Relaxed structures: Fm-3m PbS(100) on P63/mmc SrIn2P2(0001)

5 cells of PbS(100) on 6 of SrIn2P2(0001), with [011] along [11-20]; the film is strained by +1.6% and −2.3% in the plane and +0.3% along its normal. The learned potential PET-MAD placed the film on the substrate, for up to three pairs of terminations. DFT then relaxed up to 6 Å on each side of the interface, with the rest of the substrate held and the rest of the film rigid, and the same atoms of each slab alone.

The interface (36 In, 36 P, 40 Pb, 40 S and 18 Sr atoms), relaxed in r2SCAN+rVV10:
170
Lattice="4.1076 0 0 0 21.3436 0 0 0 61.44" pbc="T T F"
In 2.053 1.188 6.633
In 0 4.745 6.633
In 2.053 8.302 6.633
In 0 11.859 6.633
In 2.053 15.417 6.633
In 0 18.974 6.633
P 0 2.374 7.845
P 2.054 5.932 7.845
P 0 9.489 7.845
P 2.054 13.046 7.845
P 0 16.604 7.845
P 2.054 20.161 7.845
Sr 0 0.002 9.772
Sr 2.054 3.559 9.772
Sr 0 7.116 9.772
Sr 2.054 10.674 9.772
Sr 0 14.231 9.772
Sr 2.054 17.788 9.772
P 2.054 1.186 11.755
P 0 4.743 11.755
P 2.054 8.3 11.755
P 0 11.858 11.755
P 2.054 15.415 11.755
P 0 18.972 11.755
In 0 2.372 12.89
In 2.054 5.929 12.89
In 0 9.486 12.89
In 2.054 13.043 12.89
In 0 16.601 12.89
In 2.054 20.158 12.89
In 0 2.372 15.669
In 2.054 5.929 15.669
In 0 9.486 15.669
In 2.054 13.043 15.669
In 0 16.601 15.669
In 2.054 20.158 15.669
P 2.054 1.186 16.803
P 0 4.743 16.803
P 2.054 8.3 16.803
P 0 11.858 16.803
P 2.054 15.415 16.803
P 0 18.972 16.803
Sr 0 0 18.749
Sr 2.054 3.557 18.749
Sr 0 7.114 18.749
Sr 2.054 10.672 18.749
Sr 0 14.229 18.749
Sr 2.054 17.786 18.749
P 0 2.372 20.695
P 2.054 5.929 20.695
P 0 9.486 20.695
P 2.054 13.043 20.695
P 0 16.601 20.695
P 2.054 20.158 20.695
In 2.054 1.186 21.83
In 0 4.743 21.83
In 2.054 8.3 21.83
In 0 11.858 21.83
In 2.054 15.415 21.83
In 0 18.972 21.83
In 2.054 1.186 24.609
In 0 4.743 24.609
In 2.054 8.3 24.609
In 0 11.858 24.609
In 2.054 15.415 24.609
In 0 18.972 24.609
P 0 2.372 25.743
P 2.054 5.929 25.743
P 0 9.486 25.743
P 2.054 13.043 25.743
P 0 16.601 25.743
P 2.054 20.158 25.743
Sr 4.101 0.014 27.698
Sr 2.047 3.542 27.674
Sr 4.101 7.13 27.655
Sr 4.101 14.221 27.687
Sr 2.05 17.797 27.694
Sr 2.047 10.676 27.797
P 4.096 4.741 29.544
P 2.044 15.438 29.535
P 2.043 1.181 29.646
P 2.041 8.291 29.632
P 4.099 18.994 29.721
P 4.091 11.844 29.955
In 2.041 5.888 30.621
In 4.099 2.377 30.818
In 2.036 13.206 30.823
In 4.1 16.588 30.773
In 2.041 20.18 30.828
In 4.095 9.32 30.978
S 2.014 5.577 33.08
S 2.012 13.854 33.253
Pb 4.027 3.277 33.637
Pb 4.057 7.72 33.665
Pb 4.026 16.187 33.68
S 1.992 18.254 33.756
Pb 3.986 20.447 33.816
S 1.991 1.232 33.911
Pb 4.051 11.775 33.896
S 2.012 9.732 33.975
Pb 1.962 1.258 36.741
S 4.027 11.935 36.707
Pb 1.963 18.275 36.708
S 4.017 20.409 36.651
S 4.026 7.594 36.817
Pb 1.976 9.69 36.791
S 4.021 3.367 36.921
Pb 1.968 5.444 36.883
Pb 1.968 14.092 36.871
S 4.022 16.153 36.944
S 1.97 1.218 39.752
Pb 4.023 3.353 39.752
S 1.97 5.487 39.752
Pb 4.023 7.621 39.752
S 1.97 9.756 39.752
Pb 4.023 11.89 39.752
S 1.97 14.024 39.752
Pb 4.023 16.159 39.752
S 1.97 18.293 39.752
Pb 4.023 20.427 39.752
Pb 1.97 1.218 42.734
S 4.023 3.353 42.734
Pb 1.97 5.487 42.734
S 4.023 7.621 42.734
Pb 1.97 9.756 42.734
S 4.023 11.89 42.734
Pb 1.97 14.024 42.734
S 4.023 16.159 42.734
Pb 1.97 18.293 42.734
S 4.023 20.427 42.734
S 1.97 1.218 45.716
Pb 4.023 3.353 45.716
S 1.97 5.487 45.716
Pb 4.023 7.621 45.716
S 1.97 9.756 45.716
Pb 4.023 11.89 45.716
S 1.97 14.024 45.716
Pb 4.023 16.159 45.716
S 1.97 18.293 45.716
Pb 4.023 20.427 45.716
Pb 1.97 1.218 48.698
S 4.023 3.353 48.698
Pb 1.97 5.487 48.698
S 4.023 7.621 48.698
Pb 1.97 9.756 48.698
S 4.023 11.89 48.698
Pb 1.97 14.024 48.698
S 4.023 16.159 48.698
Pb 1.97 18.293 48.698
S 4.023 20.427 48.698
Pb 4.023 3.352 51.809
Pb 4.023 7.621 51.809
Pb 4.023 11.889 51.809
Pb 4.023 16.158 51.809
Pb 4.023 20.427 51.809
S 1.971 1.216 51.85
S 1.971 5.484 51.85
S 1.971 9.753 51.85
S 1.971 14.022 51.85
S 1.971 18.291 51.85
Pb 1.977 1.215 54.635
S 4.03 3.352 54.582
Pb 1.977 5.484 54.635
S 4.03 7.621 54.582
Pb 1.977 9.752 54.635
S 4.03 11.89 54.582
Pb 1.977 14.021 54.635
S 4.03 16.159 54.582
Pb 1.977 18.29 54.635
S 4.03 20.427 54.582

The strained slab of Fm-3m PbS(100) alone (40 Pb and 40 S atoms), relaxed in r2SCAN+rVV10:
80
Lattice="4.1076 0 0 0 21.3436 0 0 0 34.56" pbc="T T F"
S 1.947 1.282 6.922
Pb 4.006 3.315 6.872
S 1.946 5.553 6.918
Pb 4.006 7.583 6.872
S 1.946 9.82 6.919
Pb 4.003 11.849 6.87
S 1.944 14.089 6.923
Pb 4.005 16.119 6.871
S 1.946 18.357 6.923
Pb 4.016 20.386 6.871
Pb 1.952 1.243 9.698
S 4.007 3.386 9.653
Pb 1.952 5.51 9.697
S 4.007 7.653 9.652
Pb 1.947 9.776 9.698
S 4.003 11.92 9.653
Pb 1.948 14.045 9.7
S 4.004 16.189 9.653
Pb 1.95 18.314 9.701
S 4.006 20.458 9.652
S 1.947 1.235 12.807
Pb 4.001 3.37 12.807
S 1.947 5.504 12.807
Pb 4.001 7.638 12.807
S 1.947 9.773 12.807
Pb 4.001 11.907 12.807
S 1.947 14.041 12.807
Pb 4.001 16.176 12.807
S 1.947 18.31 12.807
Pb 4.001 20.444 12.807
Pb 1.947 1.235 15.789
S 4.001 3.37 15.789
Pb 1.947 5.504 15.789
S 4.001 7.638 15.789
Pb 1.947 9.773 15.789
S 4.001 11.907 15.789
Pb 1.947 14.041 15.789
S 4.001 16.176 15.789
Pb 1.947 18.31 15.789
S 4.001 20.444 15.789
S 1.947 1.235 18.771
Pb 4.001 3.37 18.771
S 1.947 5.504 18.771
Pb 4.001 7.638 18.771
S 1.947 9.773 18.771
Pb 4.001 11.907 18.771
S 1.947 14.041 18.771
Pb 4.001 16.176 18.771
S 1.947 18.31 18.771
Pb 4.001 20.444 18.771
Pb 1.947 1.235 21.753
S 4.001 3.37 21.753
Pb 1.947 5.504 21.753
S 4.001 7.638 21.753
Pb 1.947 9.773 21.753
S 4.001 11.907 21.753
Pb 1.947 14.041 21.753
S 4.001 16.176 21.753
Pb 1.947 18.31 21.753
S 4.001 20.444 21.753
S 1.949 1.233 24.905
Pb 4.001 3.369 24.863
S 1.949 5.501 24.905
Pb 4.001 7.638 24.863
S 1.949 9.77 24.905
Pb 4.001 11.906 24.863
S 1.949 14.039 24.905
Pb 4.001 16.175 24.863
S 1.949 18.308 24.905
Pb 4.001 20.444 24.863
S 4.008 3.369 27.636
S 4.008 7.638 27.636
S 4.008 11.907 27.636
S 4.008 16.175 27.636
S 4.008 20.444 27.636
Pb 1.955 1.232 27.69
Pb 1.955 5.5 27.69
Pb 1.955 9.769 27.69
Pb 1.955 14.038 27.69
Pb 1.955 18.307 27.69
